Relaxed surfaces of Ti3O2N2 (Cmmm)

Miller indices refer to the conventional cell with roughly a = 5.9 Å, b = 8.2 Å, c = 3.0 Å. A slab's termination, or an adsorbate's site, needn't be the most stable one. Unless it was free, the lattice is the bulk crystal's, which may come from another functional.

A (010) slab (8 N, 8 O and 12 Ti atoms), relaxed in RPBE:
28
Lattice="2.9892 0 0 0 11.905 0 0 0 23.1302" pbc="T T F"
O 1.495 1.294 7.416
O 1.495 10.611 7.416
Ti 0 0 7.504
N 0 5.953 9.322
N 0 0 9.375
N 0 3.054 9.425
N 0 8.851 9.425
Ti 1.495 1.614 9.474
Ti 1.495 10.291 9.474
Ti 1.495 4.532 9.611
Ti 1.495 7.373 9.611
O 1.495 1.606 11.565
Ti 0 2.965 11.565
O 1.495 4.448 11.565
O 1.495 7.457 11.565
Ti 0 8.94 11.565
O 1.495 10.299 11.565
Ti 1.495 4.532 13.519
Ti 1.495 7.373 13.519
Ti 1.495 1.614 13.656
N 0 3.054 13.706
N 0 8.851 13.706
Ti 1.495 10.291 13.656
N 0 0 13.755
N 0 5.953 13.809
Ti 0 0 15.627
O 1.495 1.294 15.714
O 1.495 10.611 15.714

A (010) slab with N added as an adsorbate (17 N, 16 O and 24 Ti atoms), relaxed in RPBE with the first 34 atoms held:
57
Lattice="5.9784 0 0 0 11.905 0 0 0 23.1302" pbc="T T F"
O 1.495 1.294 6.166
O 4.484 1.294 6.166
O 1.495 10.611 6.166
O 4.484 10.611 6.166
Ti 0 0 6.254
Ti 2.989 0 6.254
N 0 0 8.125
N 2.989 0 8.125
N 0 5.953 8.072
N 2.989 5.953 8.072
Ti 1.495 1.614 8.224
Ti 4.484 1.614 8.224
N 0 3.054 8.175
N 2.989 3.054 8.175
N 0 8.851 8.175
N 2.989 8.851 8.175
Ti 1.495 10.291 8.224
Ti 4.484 10.291 8.224
Ti 1.495 4.532 8.361
Ti 4.484 4.532 8.361
Ti 1.495 7.373 8.361
Ti 4.484 7.373 8.361
O 1.495 1.606 10.315
O 4.484 1.606 10.315
Ti 0 2.965 10.315
Ti 2.989 2.965 10.315
O 1.495 4.448 10.315
O 4.484 4.448 10.315
O 1.495 7.457 10.315
O 4.484 7.457 10.315
Ti 0 8.94 10.315
Ti 2.989 8.94 10.315
O 1.495 10.299 10.315
O 4.484 10.299 10.315
Ti 1.547 7.428 12.261
Ti 4.432 7.428 12.261
Ti 1.496 1.569 12.407
Ti 4.482 1.569 12.407
N 0 2.929 12.353
Ti 1.537 4.496 12.387
Ti 4.442 4.496 12.387
N 0 8.858 12.441
Ti 1.492 10.288 12.404
Ti 4.487 10.288 12.404
N 2.989 3.039 12.459
N 2.989 8.861 12.466
N 0 11.883 12.507
N 2.989 11.89 12.507
N 2.989 5.95 12.603
N 0 6.066 12.755
N 0 5.054 13.639
Ti 0 11.883 14.384
Ti 2.989 11.878 14.384
O 1.495 1.273 14.451
O 4.483 1.273 14.451
O 1.493 10.596 14.473
O 4.486 10.596 14.473

A (010) slab with N added as an adsorbate (17 N, 16 O and 24 Ti atoms), relaxed in RPBE with the first 34 atoms held:
57
Lattice="5.9784 0 0 0 11.905 0 0 0 23.1302" pbc="T T F"
O 1.495 1.294 6.166
O 4.484 1.294 6.166
O 1.495 10.611 6.166
O 4.484 10.611 6.166
Ti 0 0 6.254
Ti 2.989 0 6.254
N 0 0 8.125
N 2.989 0 8.125
N 0 5.953 8.072
N 2.989 5.953 8.072
Ti 1.495 1.614 8.224
Ti 4.484 1.614 8.224
N 0 3.054 8.175
N 2.989 3.054 8.175
N 0 8.851 8.175
N 2.989 8.851 8.175
Ti 1.495 10.291 8.224
Ti 4.484 10.291 8.224
Ti 1.495 4.532 8.361
Ti 4.484 4.532 8.361
Ti 1.495 7.373 8.361
Ti 4.484 7.373 8.361
O 1.495 1.606 10.315
O 4.484 1.606 10.315
Ti 0 2.965 10.315
Ti 2.989 2.965 10.315
O 1.495 4.448 10.315
O 4.484 4.448 10.315
O 1.495 7.457 10.315
O 4.484 7.457 10.315
Ti 0 8.94 10.315
Ti 2.989 8.94 10.315
O 1.495 10.299 10.315
O 4.484 10.299 10.315
N 0 5.952 11.942
Ti 1.482 4.558 12.336
Ti 4.496 4.559 12.336
Ti 1.482 7.347 12.336
Ti 4.496 7.346 12.337
Ti 1.491 1.612 12.406
Ti 4.487 1.612 12.406
N 2.989 3.057 12.431
N 2.989 8.848 12.431
Ti 1.491 10.293 12.406
Ti 4.487 10.293 12.405
N 0 0 12.501
N 2.989 0 12.501
N 0 3.047 12.451
N 0 8.858 12.452
N 2.989 5.952 12.589
N 5.977 5.951 13.366
Ti 0 0 14.375
Ti 2.989 -0.001 14.372
O 1.494 1.293 14.455
O 4.484 1.294 14.455
O 1.494 10.612 14.455
O 4.484 10.612 14.456
